Relaxed structures from a DFT study of CH2CH2OH adsorbed on Mo(110) precovered with 5.3 Br per nm²

They can include metastable forms and reference structures, such as a clean host or a free molecule. Learned potentials proposed many of the starting structures, and made any amorphous part.

A slab (Br6C2H5Mo64O), relaxed in rev-vdW-DF2 with the first 32 atoms held:
78
Lattice="10.9074 0 0 -3.6358 10.2836 0 0 0 22.5" pbc="T T F"
Mo 0 0 6
Mo 2.727 0 6
Mo 5.454 0 6
Mo 8.181 0 6
Mo -0.909 2.571 6
Mo 1.818 2.571 6
Mo 4.545 2.571 6
Mo 7.272 2.571 6
Mo -1.818 5.142 6
Mo 0.909 5.142 6
Mo 3.636 5.142 6
Mo 6.363 5.142 6
Mo -2.727 7.713 6
Mo 0 7.713 6
Mo 2.727 7.713 6
Mo 5.454 7.713 6
Mo 0.909 1.285 8.226
Mo 3.636 1.285 8.226
Mo 6.363 1.285 8.226
Mo 9.089 1.285 8.226
Mo 0 3.856 8.226
Mo 2.727 3.856 8.226
Mo 5.454 3.856 8.226
Mo 8.181 3.856 8.226
Mo -0.909 6.427 8.226
Mo 1.818 6.427 8.226
Mo 4.545 6.427 8.226
Mo 7.272 6.427 8.226
Mo -1.818 8.998 8.226
Mo 0.909 8.998 8.226
Mo 3.636 8.998 8.226
Mo 6.363 8.998 8.226
Mo 8.185 0 10.431
Mo 0.925 5.125 10.444
Mo 3.626 5.13 10.442
Mo 6.356 5.156 10.435
Mo 2.709 0.013 10.457
Mo 5.445 0.015 10.485
Mo 1.824 2.56 10.477
Mo 4.56 2.569 10.451
Mo 7.274 2.582 10.47
Mo 9.99 2.567 10.454
Mo 9.087 5.143 10.48
Mo 0 7.711 10.463
Mo 2.728 7.713 10.457
Mo 5.46 7.716 10.46
Mo 8.177 7.707 10.5
Mo -3.633 10.278 10.463
Mo 2.792 3.812 12.55
Mo 4.597 6.425 12.544
Mo 6.357 1.246 12.596
Mo 0.878 1.291 12.561
Mo 8.107 3.929 12.573
Mo -0.821 6.389 12.557
Mo 0.843 9.007 12.565
Mo 3.589 8.981 12.648
Mo 6.251 9.044 12.601
Mo 9.111 1.264 12.651
Mo -0.005 3.847 12.715
Mo 5.455 3.89 12.655
Mo 1.843 6.427 12.705
Mo -1.792 9.011 12.731
Mo 3.712 1.294 12.811
Mo 7.321 6.449 12.753
H 6.278 1.111 14.681
C 5.168 1.381 14.667
Br 1.934 0.578 14.817
Br 9.21 2.939 14.759
Br 1.664 4.58 14.774
Br -1.81 7.141 14.809
Br 5.686 7.389 14.78
Br 2.044 8.241 14.779
O 5.52 3.767 14.852
H 4.747 0.519 15.206
H 5.397 4.593 15.359
C 5.002 2.595 15.555
H 3.94 2.764 15.797
H 5.581 2.511 16.493

A slab (Br6C2H5Mo64O), relaxed in rev-vdW-DF2 with the first 32 atoms held:
78
Lattice="10.9074 0 0 -3.6358 10.2836 0 0 0 22.5" pbc="T T F"
Mo 0 0 6
Mo 2.727 0 6
Mo 5.454 0 6
Mo 8.181 0 6
Mo -0.909 2.571 6
Mo 1.818 2.571 6
Mo 4.545 2.571 6
Mo 7.272 2.571 6
Mo -1.818 5.142 6
Mo 0.909 5.142 6
Mo 3.636 5.142 6
Mo 6.363 5.142 6
Mo -2.727 7.713 6
Mo 0 7.713 6
Mo 2.727 7.713 6
Mo 5.454 7.713 6
Mo 0.909 1.285 8.226
Mo 3.636 1.285 8.226
Mo 6.363 1.285 8.226
Mo 9.089 1.285 8.226
Mo 0 3.856 8.226
Mo 2.727 3.856 8.226
Mo 5.454 3.856 8.226
Mo 8.181 3.856 8.226
Mo -0.909 6.427 8.226
Mo 1.818 6.427 8.226
Mo 4.545 6.427 8.226
Mo 7.272 6.427 8.226
Mo -1.818 8.998 8.226
Mo 0.909 8.998 8.226
Mo 3.636 8.998 8.226
Mo 6.363 8.998 8.226
Mo 4.565 2.56 10.445
Mo 9.985 2.582 10.449
Mo 6.359 5.144 10.416
Mo 2.708 0.01 10.458
Mo 5.45 0.005 10.486
Mo 8.183 0 10.47
Mo 10.899 -0.001 10.479
Mo 1.825 2.566 10.482
Mo 7.284 2.576 10.465
Mo -1.807 5.141 10.473
Mo 0.922 5.132 10.454
Mo 3.636 5.145 10.469
Mo -2.723 7.703 10.451
Mo 0.003 7.709 10.471
Mo 2.711 7.719 10.457
Mo 5.44 7.712 10.467
Mo 0.852 1.316 12.541
Mo 8.122 3.904 12.539
Mo 4.601 6.418 12.549
Mo 6.317 1.269 12.591
Mo 2.824 3.799 12.56
Mo -0.857 6.4 12.57
Mo 0.859 9.004 12.558
Mo 6.387 8.955 12.571
Mo 9.057 1.283 12.725
Mo -0.004 3.867 12.725
Mo 5.448 3.894 12.674
Mo 1.83 6.417 12.715
Mo 7.276 6.483 12.651
Mo -1.811 9.01 12.734
Mo 3.638 8.962 12.721
Mo 3.707 1.293 12.827
H 6.265 1.073 14.682
C 5.159 1.346 14.678
Br 1.92 0.548 14.79
Br 9.22 3.131 14.778
Br 1.702 4.553 14.787
Br -2.12 7.102 14.783
Br 1.951 8.183 14.788
Br 5.314 9.753 14.803
O 5.571 3.716 14.869
H 4.736 0.484 15.216
H 5.497 4.537 15.389
C 5.014 2.56 15.57
H 3.955 2.761 15.802
H 5.583 2.459 16.512

A slab (Br6C2H5Mo64O), relaxed in rev-vdW-DF2 with the first 32 atoms held:
78
Lattice="10.9074 0 0 -3.6358 10.2836 0 0 0 22.5" pbc="T T F"
Mo 0 0 6
Mo 2.727 0 6
Mo 5.454 0 6
Mo 8.181 0 6
Mo -0.909 2.571 6
Mo 1.818 2.571 6
Mo 4.545 2.571 6
Mo 7.272 2.571 6
Mo -1.818 5.142 6
Mo 0.909 5.142 6
Mo 3.636 5.142 6
Mo 6.363 5.142 6
Mo -2.727 7.713 6
Mo 0 7.713 6
Mo 2.727 7.713 6
Mo 5.454 7.713 6
Mo 0.909 1.285 8.226
Mo 3.636 1.285 8.226
Mo 6.363 1.285 8.226
Mo 9.089 1.285 8.226
Mo 0 3.856 8.226
Mo 2.727 3.856 8.226
Mo 5.454 3.856 8.226
Mo 8.181 3.856 8.226
Mo -0.909 6.427 8.226
Mo 1.818 6.427 8.226
Mo 4.545 6.427 8.226
Mo 7.272 6.427 8.226
Mo -1.818 8.998 8.226
Mo 0.909 8.998 8.226
Mo 3.636 8.998 8.226
Mo 6.363 8.998 8.226
Mo 0.009 0.015 10.438
Mo 7.269 2.574 10.434
Mo 9.98 2.562 10.444
Mo 3.631 5.124 10.425
Mo 1.827 2.579 10.478
Mo 4.529 2.578 10.48
Mo 0.922 5.134 10.459
Mo 6.368 5.146 10.467
Mo 9.081 5.137 10.451
Mo -2.724 7.715 10.456
Mo 0.006 7.708 10.469
Mo 2.733 7.738 10.469
Mo 5.46 7.718 10.466
Mo -0.905 10.267 10.459
Mo 1.829 10.279 10.475
Mo 4.536 10.277 10.482
Mo 0.89 1.222 12.623
Mo 3.583 1.319 12.606
Mo 6.406 1.265 12.602
Mo 9.055 1.372 12.633
Mo 0.011 3.91 12.568
Mo 5.404 3.86 12.618
Mo 8.258 3.863 12.625
Mo 1.872 6.362 12.581
Mo 4.537 6.375 12.58
Mo -0.898 6.493 12.583
Mo 6.404 8.93 12.578
Mo -1.893 9.057 12.623
Mo 7.281 6.388 12.663
Mo 0.942 8.982 12.7
Mo 3.638 8.979 12.713
Mo 2.748 3.761 12.813
H 3.593 1.389 14.686
C 3.3 2.491 14.695
Br 5.175 7.859 14.725
O 5.528 3.419 14.771
Br 1.218 4.955 14.764
Br -0.711 8.2 14.761
Br 2.392 10.085 14.812
Br 10.404 1.25 14.895
Br 8.08 5.177 14.959
H 2.349 2.46 15.249
H 6.216 3.942 15.255
C 4.327 3.192 15.56
H 3.938 4.167 15.899
H 4.628 2.596 16.44

A slab (Br6C2H5Mo64O), relaxed in rev-vdW-DF2 with the first 32 atoms held:
78
Lattice="10.9074 0 0 -3.6358 10.2836 0 0 0 22.5" pbc="T T F"
Mo 0 0 6
Mo 2.727 0 6
Mo 5.454 0 6
Mo 8.181 0 6
Mo -0.909 2.571 6
Mo 1.818 2.571 6
Mo 4.545 2.571 6
Mo 7.272 2.571 6
Mo -1.818 5.142 6
Mo 0.909 5.142 6
Mo 3.636 5.142 6
Mo 6.363 5.142 6
Mo -2.727 7.713 6
Mo 0 7.713 6
Mo 2.727 7.713 6
Mo 5.454 7.713 6
Mo 0.909 1.285 8.226
Mo 3.636 1.285 8.226
Mo 6.363 1.285 8.226
Mo 9.089 1.285 8.226
Mo 0 3.856 8.226
Mo 2.727 3.856 8.226
Mo 5.454 3.856 8.226
Mo 8.181 3.856 8.226
Mo -0.909 6.427 8.226
Mo 1.818 6.427 8.226
Mo 4.545 6.427 8.226
Mo 7.272 6.427 8.226
Mo -1.818 8.998 8.226
Mo 0.909 8.998 8.226
Mo 3.636 8.998 8.226
Mo 6.363 8.998 8.226
Mo 4.561 2.566 10.448
Mo 9.986 2.582 10.437
Mo 9.084 5.129 10.447
Mo -2.712 7.7 10.447
Mo 2.71 7.727 10.419
Mo 5.446 0.011 10.453
Mo 1.823 2.571 10.475
Mo 7.273 2.566 10.465
Mo 0.918 5.147 10.464
Mo 3.642 5.146 10.486
Mo 6.365 5.146 10.454
Mo -0.001 7.718 10.464
Mo 5.462 7.712 10.486
Mo -0.913 10.278 10.502
Mo 4.542 10.281 10.457
Mo 7.273 10.276 10.489
Mo 8.17 3.849 12.541
Mo -0.929 6.455 12.535
Mo 6.364 1.279 12.568
Mo 0.848 1.358 12.56
Mo 2.789 3.809 12.581
Mo 4.499 6.49 12.569
Mo 0.997 8.919 12.588
Mo 6.468 8.949 12.608
Mo 3.604 9.034 12.645
Mo 3.631 1.309 12.742
Mo 9.081 1.277 12.709
Mo 0.009 3.876 12.721
Mo 5.457 3.861 12.705
Mo 1.852 6.392 12.683
Mo 7.225 6.389 12.726
Mo -1.837 9.013 12.767
C 5.717 5.729 14.412
H 7.99 6.011 14.494
H 5.401 4.686 14.701
Br -0.271 7.824 14.726
Br 1.886 0.636 14.8
Br 5.331 1.988 14.841
Br 9.278 3.092 14.787
Br 1.73 4.686 14.801
H 4.9 6.367 14.839
Br 5.108 9.74 14.752
C 7.017 6.035 15.178
H 6.93 7.964 15.365
H 7.27 5.192 15.841
O 7.037 7.192 15.962

A slab (Br6C2H5Mo64O), relaxed in rev-vdW-DF2 with the first 32 atoms held:
78
Lattice="10.9074 0 0 -3.6358 10.2836 0 0 0 22.5" pbc="T T F"
Mo 0 0 6
Mo 2.727 0 6
Mo 5.454 0 6
Mo 8.181 0 6
Mo -0.909 2.571 6
Mo 1.818 2.571 6
Mo 4.545 2.571 6
Mo 7.272 2.571 6
Mo -1.818 5.142 6
Mo 0.909 5.142 6
Mo 3.636 5.142 6
Mo 6.363 5.142 6
Mo -2.727 7.713 6
Mo 0 7.713 6
Mo 2.727 7.713 6
Mo 5.454 7.713 6
Mo 0.909 1.285 8.226
Mo 3.636 1.285 8.226
Mo 6.363 1.285 8.226
Mo 9.089 1.285 8.226
Mo 0 3.856 8.226
Mo 2.727 3.856 8.226
Mo 5.454 3.856 8.226
Mo 8.181 3.856 8.226
Mo -0.909 6.427 8.226
Mo 1.818 6.427 8.226
Mo 4.545 6.427 8.226
Mo 7.272 6.427 8.226
Mo -1.818 8.998 8.226
Mo 0.909 8.998 8.226
Mo 3.636 8.998 8.226
Mo 6.363 8.998 8.226
Mo 2.733 0.005 10.441
Mo 8.177 0.015 10.441
Mo 4.54 2.556 10.443
Mo -2.718 7.718 10.445
Mo 0 7.7 10.442
Mo 7.271 10.274 10.45
Mo -0.908 2.569 10.474
Mo 1.799 2.579 10.467
Mo 7.275 2.571 10.455
Mo -1.804 5.138 10.471
Mo 0.913 5.143 10.482
Mo 6.362 5.146 10.463
Mo 3.635 5.151 10.476
Mo 2.738 7.712 10.468
Mo 5.461 7.7 10.497
Mo 1.819 10.276 10.457
Mo 9.113 1.209 12.593
Mo 0.942 1.312 12.624
Mo 3.6 1.323 12.592
Mo 8.194 3.816 12.601
Mo 5.442 3.855 12.566
Mo -0.944 6.438 12.582
Mo 1.823 6.459 12.648
Mo -1.792 8.983 12.6
Mo 0.871 9.033 12.591
Mo 3.667 8.957 12.609
Mo 6.314 9.065 12.611
Mo 6.352 1.278 12.671
Mo 2.769 3.83 12.655
Mo 4.538 6.415 12.704
Mo 7.327 6.388 12.702
Mo 0.046 3.779 12.767
H 0.547 1.358 14.701
C 0.609 2.492 14.661
Br 7.68 8.343 14.745
Br 4.699 0.349 14.768
Br 7.953 2.124 14.758
Br 5.933 5.252 14.756
Br 0.049 5.723 14.843
Br 3.27 7.527 14.826
O 2.727 3.835 14.881
H -0.345 2.765 15.142
H 2.48 4.751 15.127
C 1.785 2.904 15.535
H 2.411 2.042 15.799
H 1.454 3.402 16.46

A slab (Br6Mo64), relaxed in rev-vdW-DF2 with the first 32 atoms held:
70
Lattice="10.9074 0 0 -3.6358 10.2836 0 0 0 22.5" pbc="T T F"
Mo 0 0 6
Mo 2.727 0 6
Mo 5.454 0 6
Mo 8.181 0 6
Mo -0.909 2.571 6
Mo 1.818 2.571 6
Mo 4.545 2.571 6
Mo 7.272 2.571 6
Mo -1.818 5.142 6
Mo 0.909 5.142 6
Mo 3.636 5.142 6
Mo 6.363 5.142 6
Mo -2.727 7.713 6
Mo 0 7.713 6
Mo 2.727 7.713 6
Mo 5.454 7.713 6
Mo 0.909 1.285 8.226
Mo 3.636 1.285 8.226
Mo 6.363 1.285 8.226
Mo 9.089 1.285 8.226
Mo 0 3.856 8.226
Mo 2.727 3.856 8.226
Mo 5.454 3.856 8.226
Mo 8.181 3.856 8.226
Mo -0.909 6.427 8.226
Mo 1.818 6.427 8.226
Mo 4.545 6.427 8.226
Mo 7.272 6.427 8.226
Mo -1.818 8.998 8.226
Mo 0.909 8.998 8.226
Mo 3.636 8.998 8.226
Mo 6.363 8.998 8.226
Mo 4.556 2.583 10.426
Mo 0.922 5.124 10.446
Mo 3.605 5.139 10.446
Mo 6.347 5.145 10.444
Mo 4.563 10.273 10.434
Mo 2.725 0.015 10.453
Mo 5.464 0.008 10.468
Mo 1.812 2.574 10.475
Mo 7.281 2.566 10.474
Mo 9.992 2.565 10.466
Mo 9.083 5.137 10.489
Mo 0.003 7.713 10.471
Mo 2.727 7.719 10.466
Mo 5.459 7.712 10.466
Mo 8.174 7.708 10.504
Mo -3.626 10.283 10.456
Mo 0.879 1.28 12.588
Mo 3.656 1.263 12.65
Mo 6.344 1.293 12.56
Mo 2.799 3.817 12.568
Mo 5.465 3.86 12.6
Mo 8.069 3.928 12.619
Mo -0.813 6.393 12.556
Mo 4.595 6.406 12.553
Mo 0.867 9.031 12.583
Mo 6.253 9.05 12.617
Mo 9.137 1.25 12.651
Mo 0.001 3.832 12.719
Mo 1.83 6.439 12.727
Mo -1.808 8.994 12.719
Mo 3.585 9.007 12.653
Mo 7.303 6.422 12.779
Br 9.224 2.928 14.747
Br 5.679 7.458 14.74
Br 2.162 0.604 14.774
Br 1.648 4.61 14.757
Br -1.839 7.166 14.783
Br 2.043 8.304 14.795
